Relaxed structures from a DFT study of these cases:
- the reaction O-H* + RuCp2 → O-Ru(C5H5)* + CpH (RuCp2 = bis(cyclopentadienyl)ruthenium) on methylated amorphous SiO2 (a model of SiOCH), with 2.8 Si-CH3 and 1.4 OH per nm²
- bis(cyclopentadienyl)ruthenium adsorbed on methylated amorphous SiO2 (a model of SiOCH), with 2.8 Si-CH3 and 1.4 OH per nm²

They can include metastable forms and reference structures, such as a clean host or a free molecule. Learned potentials proposed many of the starting structures, and made any amorphous part.

A slab (C4H20O56Si29), relaxed in r2SCAN+rVV10 with the first 34 atoms held:
109
Lattice="12.0481 0 0 -0.1842 12.0409 0 0 0 32.5" pbc="T T F"
H 6.495 8.504 6
H 1.397 2.37 6.221
H 5.891 4.253 6.189
H 11.44 11.547 6.236
O 0.269 11.59 6.618
O 0.771 2.226 6.933
O 8.161 3.645 7.092
H 10.634 4.226 7.212
Si 6.606 3.958 7.436
Si 6.571 8.685 7.449
Si 0.771 0.764 7.654
O 7.192 10.182 7.744
H 2.94 4.14 7.884
Si 9.444 3.98 8.027
O 5.941 2.668 8.148
O 7.549 7.546 8.092
O 5.076 8.57 8.086
O 2.237 0.405 8.21
O 6.488 5.182 8.481
O 9.145 0.083 8.704
O 11.695 0.874 8.784
O 9.067 5.368 8.81
O 3.884 10.753 8.875
O 9.703 2.679 8.951
Si 7.654 6.183 8.968
Si 7.948 10.878 9
Si 3.326 0.06 9.346
Si 10.2 1.178 9.301
Si 4.285 9.267 9.312
O 8.806 9.659 9.647
O 2.968 8.441 9.835
O 6.863 11.426 10.101
O 5.329 9.28 10.562
O 2.308 11.819 10.685
Si 3.015 4.298 9.331
O 3.012 5.893 9.468
O 4.473 1.163 9.661
Si 5.366 2.514 9.669
O 4.383 3.745 9.99
O 1.801 3.599 10.15
O 7.306 6.463 10.516
Si 2.85 7.023 10.58
O 6.536 2.625 10.808
O 10.322 1.087 10.904
Si 9.204 9.481 11.212
O 1.407 6.793 11.287
O 11.726 3.26 11.542
O 10.682 10.027 11.478
O 4.136 7.032 11.582
Si 1.298 3.315 11.666
O 9.019 7.968 11.719
Si 7.092 11.466 11.714
Si 10.465 2.334 11.926
O 9.038 3.156 11.869
Si 4.968 8.402 11.919
Si 7.577 2.412 12.036
Si 7.674 7.091 11.951
Si 2.006 0.293 12.134
O 7.93 0.846 12.07
O 8.179 10.353 12.096
O 1.966 1.928 12.213
O 0.315 11.832 12.334
O 6.408 7.963 12.517
O 1.682 4.576 12.643
Si 1.155 6.124 12.75
O 5.863 11.26 12.741
Si 11.434 10.604 12.785
O 3.975 9.247 12.869
O 8.006 5.962 13.033
O 11.693 6.13 13.35
O 0.269 9.353 13.293
O 2.738 11.615 13.259
O 10.754 1.82 13.417
O 7.07 2.764 13.537
H 9.209 3.884 13.749
O 1.926 7.171 13.74
O 10.394 11.239 13.875
Si 3.353 10.279 13.959
Si 1.133 8.479 14.352
Si 5.964 11.242 14.407
Si 10.317 0.69 14.493
O 9.165 4.275 14.631
Si 8.498 5.771 14.575
H 7.076 9.116 14.691
H 8.28 10.395 14.739
O 6.228 0.725 14.921
O 8.782 1.036 14.855
Si 7.37 1.87 14.907
Si 11.3 6.481 14.93
O 2.264 9.497 14.882
O 4.532 10.711 14.949
O 9.709 6.803 14.959
C 7.274 10.128 15.048
H 6.232 5.452 15.437
O 0.06 7.847 15.386
H 11.459 4.156 15.675
C 7.093 6.057 15.721
H 6.798 7.107 15.668
O 11.256 0.758 15.81
C 11.836 5.112 16.039
H 0.878 5.072 16.079
H 7.229 10.122 16.14
H 11.19 1.533 16.37
C 7.206 2.778 16.492
H 6.278 3.349 16.529
H 8.041 3.441 16.697
H 7.349 5.838 16.758
H 11.472 5.27 17.056
H 7.154 2.023 17.28

A slab (C9H24O56RuSi29), relaxed in r2SCAN+rVV10 with the first 34 atoms held:
119
Lattice="12.0481 0 0 -0.1842 12.0409 0 0 0 32.5" pbc="T T F"
H 6.495 8.504 6
H 1.397 2.37 6.221
H 5.891 4.253 6.189
H 11.44 11.547 6.236
O 0.269 11.59 6.618
O 0.771 2.226 6.933
O 8.161 3.645 7.092
H 10.634 4.226 7.212
Si 6.606 3.958 7.436
Si 6.571 8.685 7.449
Si 0.771 0.764 7.654
O 7.192 10.182 7.744
H 2.94 4.14 7.884
Si 9.444 3.98 8.027
O 5.941 2.668 8.148
O 7.549 7.546 8.092
O 5.076 8.57 8.086
O 2.237 0.405 8.21
O 6.488 5.182 8.481
O 9.145 0.083 8.704
O 11.695 0.874 8.784
O 9.067 5.368 8.81
O 3.884 10.753 8.875
O 9.703 2.679 8.951
Si 7.654 6.183 8.968
Si 7.948 10.878 9
Si 3.326 0.06 9.346
Si 10.2 1.178 9.301
Si 4.285 9.267 9.312
O 8.806 9.659 9.647
O 2.968 8.441 9.835
O 6.863 11.426 10.101
O 5.329 9.28 10.562
O 2.308 11.819 10.685
Si 3.021 4.301 9.333
O 3.012 5.896 9.472
O 4.471 1.166 9.663
Si 5.371 2.513 9.674
O 4.391 3.749 9.989
O 1.814 3.605 10.165
O 7.299 6.465 10.512
Si 2.848 7.025 10.585
O 6.53 2.618 10.827
O 10.325 1.086 10.901
Si 9.202 9.476 11.212
O 1.409 6.791 11.301
O 11.73 3.261 11.529
O 10.681 10.019 11.475
O 4.133 7.035 11.588
Si 1.297 3.319 11.674
O 9.019 7.961 11.716
Si 7.097 11.467 11.714
O 9.041 3.161 11.848
Si 10.465 2.337 11.92
Si 7.673 7.086 11.948
Si 4.973 8.401 11.919
Si 7.589 2.41 12.045
Si 1.995 0.297 12.126
O 7.943 0.843 12.071
O 8.171 10.342 12.094
O 1.975 1.934 12.225
O 0.302 11.85 12.314
O 6.411 7.962 12.517
O 1.672 4.576 12.666
O 5.864 11.272 12.742
Si 1.147 6.129 12.766
Si 11.429 10.618 12.775
O 3.989 9.246 12.88
O 7.99 5.945 13.021
O 2.731 11.607 13.245
O 0.3 9.382 13.268
O 10.751 1.838 13.409
O 11.685 6.138 13.367
O 7.116 2.751 13.56
H 9.263 3.89 13.792
O 1.916 7.177 13.759
O 10.388 11.248 13.858
Si 3.354 10.281 13.955
Si 1.127 8.5 14.346
Si 5.975 11.244 14.406
Si 10.379 0.708 14.516
Si 8.486 5.784 14.565
O 9.192 4.312 14.658
H 7.07 9.101 14.672
H 8.275 10.38 14.733
H 3.355 1.366 14.751
O 6.269 0.719 14.937
O 8.833 1.019 14.895
Si 7.427 1.856 14.932
Si 11.26 6.528 14.931
O 9.671 6.86 14.92
O 2.272 9.502 14.89
O 4.523 10.747 14.946
C 7.268 10.108 15.039
H 2.15 3.704 15.318
H 6.227 5.423 15.427
O 0.027 7.899 15.368
C 3.007 1.678 15.722
H 11.583 4.208 15.735
C 7.075 6.048 15.711
H 6.757 7.091 15.656
O 11.368 0.838 15.765
C 2.368 2.921 16.028
C 11.765 5.213 16.116
H 7.225 10.094 16.131
H 0.779 5.329 16.339
Ru 1.05 1.346 16.441
C 7.241 2.768 16.512
H 6.302 3.321 16.545
H 8.067 3.444 16.713
H 7.336 5.834 16.747
C 3.081 0.907 16.922
H 3.286 11.945 16.996
H 11.221 5.322 17.057
H 7.205 2.015 17.302
C 2.05 2.913 17.426
C 2.496 1.671 17.972
H 1.527 3.688 17.965
H 2.352 1.341 18.989

A slab (C14H30O56RuSi29), relaxed in r2SCAN+rVV10 with the first 34 atoms held:
130
Lattice="12.0481 0 0 -0.1842 12.0409 0 0 0 32.5" pbc="T T F"
H 6.495 8.504 6
H 1.397 2.37 6.221
H 5.891 4.253 6.189
H 11.44 11.547 6.236
O 0.269 11.591 6.618
O 0.771 2.226 6.933
O 8.161 3.645 7.092
H 10.633 4.226 7.212
Si 6.606 3.958 7.436
Si 6.571 8.685 7.449
Si 0.771 0.764 7.654
O 7.192 10.182 7.744
H 2.94 4.14 7.884
Si 9.444 3.98 8.027
O 5.941 2.668 8.148
O 7.549 7.546 8.092
O 5.076 8.57 8.086
O 2.237 0.405 8.21
O 6.488 5.182 8.481
O 9.145 0.083 8.704
O 11.695 0.874 8.784
O 9.067 5.368 8.81
O 3.884 10.753 8.875
O 9.703 2.679 8.951
Si 7.654 6.183 8.968
Si 7.948 10.878 9.001
Si 3.326 0.06 9.347
Si 10.2 1.178 9.301
Si 4.285 9.267 9.312
O 8.806 9.659 9.647
O 2.968 8.441 9.835
O 6.863 11.426 10.101
O 5.329 9.28 10.562
O 2.308 11.819 10.685
Si 3.012 4.297 9.331
O 3.007 5.892 9.468
O 4.474 1.164 9.665
Si 5.367 2.517 9.67
O 4.381 3.745 9.989
O 1.8 3.596 10.154
O 7.301 6.472 10.512
Si 2.848 7.023 10.58
O 6.541 2.642 10.804
O 10.322 1.082 10.905
Si 9.2 9.486 11.215
O 1.408 6.79 11.292
O 10.673 10.042 11.487
O 11.73 3.242 11.554
O 4.136 7.03 11.58
Si 1.3 3.311 11.671
O 9.017 7.971 11.722
Si 7.089 11.468 11.715
Si 10.473 2.312 11.947
O 9.049 3.144 11.898
Si 7.67 7.096 11.948
Si 4.968 8.4 11.915
O 7.925 0.851 12.044
Si 7.575 2.415 12.037
Si 2.01 0.297 12.132
O 8.175 10.356 12.1
O 1.98 1.93 12.223
O 0.318 11.843 12.328
O 6.408 7.971 12.518
O 1.678 4.57 12.649
Si 1.15 6.116 12.753
Si 11.447 10.61 12.784
O 5.865 11.268 12.751
O 3.972 9.25 12.857
O 7.984 5.955 13.021
O 0.306 9.356 13.246
O 11.685 6.134 13.345
O 2.742 11.619 13.261
O 10.784 1.788 13.432
O 7.048 2.753 13.534
H 9.22 3.9 13.714
O 1.926 7.156 13.747
O 10.453 11.228 13.925
Si 3.354 10.276 13.951
Si 1.134 8.475 14.325
Si 5.965 11.242 14.417
Si 10.304 0.686 14.526
O 9.179 4.286 14.6
Si 8.488 5.768 14.56
H 7.043 9.107 14.743
H 8.274 10.363 14.717
O 8.735 0.966 14.754
O 6.199 0.725 14.944
Si 7.368 1.85 14.895
Si 11.272 6.508 14.917
O 9.68 6.829 14.927
O 2.266 9.487 14.867
O 4.53 10.698 14.949
C 7.271 10.125 15.062
H 3.62 1.086 15.231
H 1.187 2.252 15.322
H 6.233 5.404 15.436
O 0.031 7.886 15.351
C 7.087 6.02 15.719
H 6.774 7.066 15.682
H 11.372 4.219 15.82
O 10.991 0.915 15.957
C 3.19 1.594 16.077
C 1.896 2.192 16.136
H 0.845 5.103 16.056
C 11.804 5.186 16.073
H 11.922 0.742 16.182
H 7.257 10.154 16.154
C 7.306 2.747 16.492
H 0.194 10.498 16.524
H 6.388 3.326 16.597
H 8.165 3.394 16.643
H 7.357 5.793 16.751
H 11.513 5.443 17.095
H 2.741 9.928 17.208
C 3.83 1.807 17.333
H 7.307 1.984 17.275
C 1.733 2.773 17.434
C 0.7 10.818 17.422
H 4.816 1.462 17.6
Ru 2.032 0.632 17.682
H 0.861 3.298 17.789
C 2.039 10.495 17.796
C 2.934 2.54 18.171
C 0.118 11.592 18.475
H 11.162 11.986 18.487
C 2.284 11.067 19.079
H 3.125 2.856 19.185
C 1.098 11.745 19.5
H 3.208 11.005 19.633
H 1.152 0.24 20.427
